Relaxed surfaces of HfTa8AuPt8Ga9 (P31m)

Miller indices refer to the conventional cell with roughly a = 7.4 Å, c = 10.5 Å. A slab's termination, or an adsorbate's site, needn't be the most stable one. Unless it was free, the lattice is the bulk crystal's, which may come from another functional.

A (0001) slab (1 Au, 9 Ga, 1 Hf, 8 Pt and 8 Ta atoms), relaxed in r2SCAN with the first 9 atoms held:
27
Lattice="7.3988 0 0 -3.6994 6.4076 0 0 0 23.7299" pbc="T T F"
Ga 3.699 2.136 11.022
Ga 0 4.272 11.022
Ga 0 0 11.059
Pt 2.475 0 11.869
Pt -1.237 2.143 11.869
Pt 2.462 4.265 11.869
Ta 4.933 0 12.753
Ta 1.233 2.136 12.753
Ta -2.466 4.272 12.753
Ga 4.901 0 7.817
Ga 1.249 2.163 7.817
Ga -2.451 4.245 7.817
Au 0 0 8.405
Pt 3.699 2.136 8.488
Pt 0 4.272 8.488
Ta 2.49 0 9.216
Ta -1.245 2.156 9.216
Ta 2.455 4.251 9.216
Ga 2.44 0 14.472
Ga -1.22 2.113 14.472
Ga 2.479 4.295 14.472
Pt 4.892 0 15.389
Pt 1.254 2.171 15.389
Pt -2.446 4.236 15.389
Ta 3.699 2.136 16.074
Ta 0 4.272 16.074
Hf 0 0 16.195

A (10-10) slab (2 Au, 18 Ga, 2 Hf, 16 Pt and 16 Ta atoms), relaxed in r2SCAN:
54
Lattice="7.3988 0 0 0 10.4619 0 0 0 25.7748" pbc="T T F"
Ta 2.417 3.523 7.533
Ta 7.398 0.048 7.586
Ga 5.095 1.654 7.577
Ga 0.084 5.18 7.604
Ta 4.894 6.966 7.599
Ga 2.588 8.602 7.61
Pt 5.037 9.518 7.574
Pt 0.077 2.6 7.69
Pt 2.509 6.042 7.679
Hf 3.686 10.436 9.632
Ga 1.218 1.735 9.743
Au 3.676 2.68 9.671
Ta 6.169 3.54 9.681
Ga 3.687 5.279 9.743
Pt 6.13 6.129 9.691
Ta 1.186 7.004 9.677
Ga 6.142 8.717 9.714
Pt 1.154 9.595 9.669
Ta 7.369 0.023 11.817
Ga 4.919 1.75 11.836
Pt 7.372 2.655 11.832
Ta 2.418 3.529 11.848
Ga 7.371 5.266 11.823
Pt 2.425 6.124 11.838
Ta 4.889 7.01 11.823
Ga 2.447 8.733 11.802
Pt 4.927 9.599 11.861
Ga 1.219 1.75 13.939
Pt 3.672 2.655 13.943
Ta 6.117 3.529 13.927
Pt 6.124 6.124 13.937
Pt 1.227 9.599 13.913
Ta 3.67 0.023 13.958
Ga 3.671 5.266 13.952
Ta 1.19 7.01 13.951
Ga 6.147 8.733 13.973
Ga 4.917 1.735 16.032
Ga 7.387 5.279 16.032
Au 7.375 2.68 16.104
Ta 2.47 3.54 16.094
Pt 2.431 6.129 16.084
Ta 4.885 7.004 16.098
Ga 2.442 8.717 16.061
Pt 4.853 9.595 16.106
Hf 7.385 10.436 16.142
Pt 3.777 2.6 18.084
Pt 6.209 6.042 18.096
Ta 3.698 0.048 18.189
Ga 1.396 1.654 18.198
Ta 6.116 3.523 18.242
Ga 3.783 5.18 18.171
Ta 1.194 6.966 18.176
Ga 6.288 8.602 18.165
Pt 1.338 9.518 18.201

A (2-1-11) slab (3 Au, 27 Ga, 3 Hf, 24 Pt and 24 Ta atoms), relaxed in r2SCAN with the first 27 atoms held:
81
Lattice="12.8151 0 0 6.4076 11.0967 0 0 0 23.752" pbc="T T F"
Ta 6.408 1.238 11.043
Ta 2.169 1.257 10.99
Ta 10.647 1.257 10.99
Ta 4.272 4.939 11.004
Ta 8.543 4.939 11.004
Ta 12.815 4.939 11.004
Hf 6.408 8.592 10.988
Ta 10.679 8.628 11
Ta 14.951 8.628 11
Pt 12.815 7.397 11.814
Pt 4.272 0.02 11.88
Pt 8.543 0.02 11.88
Au 12.815 0.051 11.891
Pt 2.143 3.696 11.868
Pt 6.408 3.692 11.88
Pt 10.672 3.696 11.868
Pt 8.591 7.369 11.892
Pt 17.039 7.369 11.892
Ga 6.408 6.16 12.723
Ga 12.815 9.858 12.716
Ga 4.272 2.484 12.752
Ga 8.543 2.484 12.752
Ga 12.815 2.519 12.764
Ga 10.696 6.15 12.75
Ga 14.934 6.15 12.75
Ga 8.566 9.845 12.753
Ga 17.064 9.845 12.753
Hf 12.815 9.799 7.516
Ta 4.218 2.498 7.637
Ta 8.598 2.498 7.637
Ta 12.815 2.473 7.633
Ta 10.683 6.157 7.643
Ta 14.947 6.157 7.643
Ta 6.408 6.162 7.666
Ta 8.543 9.876 7.657
Ta 17.087 9.876 7.657
Pt 2.13 1.25 8.348
Pt 10.685 1.25 8.348
Au 6.408 1.261 8.301
Pt 4.262 4.931 8.35
Pt 8.554 4.931 8.35
Pt 12.815 4.925 8.348
Pt 6.408 8.634 8.272
Pt 10.645 8.606 8.344
Pt 14.986 8.606 8.344
Ga 12.815 0.008 9.245
Ga 12.815 7.394 9.246
Ga 6.408 3.719 9.284
Ga 10.69 3.71 9.281
Ga 14.94 3.71 9.281
Ga 4.277 7.389 9.27
Ga 8.538 7.389 9.27
Ga 10.674 11.087 9.274
Ga 14.956 11.087 9.274
Ta 6.408 3.704 14.543
Ta 8.544 7.401 14.548
Hf 12.815 7.379 14.534
Ta 17.086 7.401 14.548
Ta 4.256 0.01 14.553
Ta 8.56 0.01 14.553
Ta 12.815 0.004 14.592
Ta 10.684 3.699 14.55
Ta 14.947 3.699 14.55
Pt 4.266 2.465 15.277
Pt 8.549 2.465 15.277
Pt 12.815 2.462 15.29
Pt 10.646 6.144 15.323
Pt 14.984 6.144 15.323
Pt 6.408 6.172 15.275
Pt 8.541 9.873 15.281
Pt 17.09 9.873 15.281
Au 12.815 9.895 15.402
Ga 2.137 1.238 15.927
Ga 10.678 1.238 15.927
Ga 6.408 1.293 15.937
Ga 4.294 4.92 15.918
Ga 8.521 4.92 15.918
Ga 12.815 4.918 15.939
Ga 6.408 8.632 15.91
Ga 10.636 8.619 15.955
Ga 14.995 8.619 15.955

A (10-11) slab (4 Au, 36 Ga, 4 Hf, 32 Pt and 32 Ta atoms), relaxed in r2SCAN with the first 42 atoms held:
108
Lattice="12.8138 0 0 4.2722 14.1675 0 0 0 25.9668" pbc="T T F"
Pt 6.405 4.566 11.14
Pt 8.541 11.65 11.14
Pt 2.129 4.514 11.155
Pt 10.695 4.503 11.162
Pt 4.265 11.598 11.155
Pt 12.831 11.587 11.162
Ta 2.141 1.931 11.61
Hf 6.373 1.942 11.585
Ta 10.715 1.941 11.589
Ta 4.277 9.014 11.61
Hf 8.509 9.026 11.585
Ta 12.851 9.024 11.589
Ga 4.266 3.855 12.497
Ga 8.537 3.893 12.51
Ga 12.829 3.859 12.528
Ga 6.402 10.939 12.497
Ga 14.965 10.943 12.528
Ga 10.673 10.977 12.51
Pt 4.221 1.274 13.003
Au 8.586 1.275 13.001
Pt 12.814 1.292 12.964
Pt 6.358 8.358 13.003
Au 10.722 8.359 13.001
Pt 14.95 8.376 12.964
Ta 2.141 5.795 13.432
Ta 6.404 5.797 13.426
Ta 10.682 5.755 13.438
Ta 12.818 12.839 13.438
Ta 4.277 12.878 13.432
Ta 8.54 12.881 13.426
Ga 2.113 0.641 14.347
Ga 4.249 7.724 14.347
Ga 6.379 0.639 14.35
Ga 10.723 0.63 14.368
Ga 8.515 7.723 14.35
Ga 12.859 7.714 14.368
Pt 4.269 5.124 14.742
Pt 6.405 12.207 14.742
Pt 8.559 5.147 14.805
Pt 12.807 5.145 14.792
Pt 10.695 12.231 14.805
Pt 14.943 12.229 14.792
Au 14.999 11.329 7.138
Pt 10.679 11.155 7.529
Pt 6.37 11.123 7.552
Ta 14.958 8.879 8.336
Ta 6.408 8.719 8.397
Ga 2.059 3.669 8.544
Ga 10.746 3.792 8.498
Ta 10.677 8.812 8.486
Ga 6.436 3.491 8.659
Ga 4.25 10.483 8.813
Ga 8.517 10.531 8.765
Ga 12.86 10.536 8.761
Pt 8.551 7.686 9.245
Pt 10.7 0.604 9.341
Pt 4.232 7.775 9.294
Pt 12.857 7.82 9.309
Pt 2.101 0.733 9.364
Pt 6.432 0.741 9.368
Ta 8.726 2.425 9.597
Ta 4.164 2.471 9.612
Ta 4.263 5.2 9.694
Ta 8.549 5.153 9.686
Ta 12.835 5.236 9.659
Ta 14.965 12.096 9.696
Ta 12.758 2.498 9.774
Ta 6.384 12.291 9.774
Ta 10.692 12.266 9.771
Ga 12.833 14.042 10.537
Ga 4.259 14.078 10.629
Ga 8.55 14.101 10.564
Ga 2.147 7.096 10.679
Ga 6.382 7.113 10.682
Ga 10.697 7.054 10.676
Ta 4.264 2.596 15.277
Ta 8.566 2.635 15.318
Ta 12.827 2.604 15.304
Ta 6.412 9.672 15.278
Ta 10.716 9.694 15.341
Ta 14.891 9.678 15.283
Ga 4.258 11.479 16.132
Ga 6.411 4.34 16.222
Ga 2.204 4.485 16.242
Ga 8.57 11.477 16.191
Ga 10.661 4.525 16.283
Ga 12.817 11.408 16.26
Pt 6.429 1.829 16.526
Pt 8.573 8.92 16.539
Pt 2.131 1.894 16.58
Pt 10.693 1.911 16.561
Pt 12.792 8.767 16.575
Pt 4.228 8.982 16.565
Ta 12.917 6.245 17.035
Hf 4.794 6.404 17.012
Ta 7.913 6.452 16.963
Hf 6.419 13.443 17.106
Ta 10.712 13.49 17.091
Ta 14.92 13.517 17.06
Ga 10.532 7.457 17.434
Ga 15.043 7.771 17.556
Ga 12.812 1.139 17.788
Ga 4.3 1.18 17.767
Ga 8.543 1.188 17.8
Ga 6.398 8.423 17.806
Pt 4.167 12.805 18.291
Pt 12.827 12.886 18.301
Au 8.649 12.798 18.511
